Relaxed structures from a DFT study of the gas-phase insertion IrCl3 + SiH2 → Ir(SiH2Cl)Cl2

They can include metastable forms and fragments. Learned potentials proposed many of the starting structures.

A free molecule (3 Cl, 2 H, 1 Ir and 1 Si atoms, triplet), relaxed in ωB97X-D3(BJ):
7
pbc="F F F"
Ir -0.874 1.244 -0.023
Cl -0.256 1.958 -1.994
Cl -1.643 0.791 1.974
Si 0.377 -0.711 -0.083
H 0.889 -0.949 -1.446
H -0.461 -1.832 0.388
Cl 1.969 -0.501 1.185

A free molecule (3 Cl, 2 H, 1 Ir and 1 Si atoms, singlet), relaxed in ωB97X-D3(BJ):
7
pbc="F F F"
Ir -0.85 1.262 0.043
Cl -0.172 2.021 -1.885
Cl -1.613 0.756 2.025
Si 0.338 -0.709 -0.117
H 0.77 -0.951 -1.508
H -0.487 -1.826 0.389
Cl 2.013 -0.554 1.053

The reactants' complex (3 Cl, 2 H, 1 Ir and 1 Si atoms, triplet), relaxed in ωB97X-D3(BJ):
7
pbc="F F F"
Ir -0.161 -0.894 0.479
Cl 0.055 -0.427 2.695
Cl -2.392 -0.827 0.152
Cl 1.867 -1.712 -0.078
Si 0.125 0.806 -0.808
H 1.445 1.278 -1.285
H -0.939 1.776 -1.156
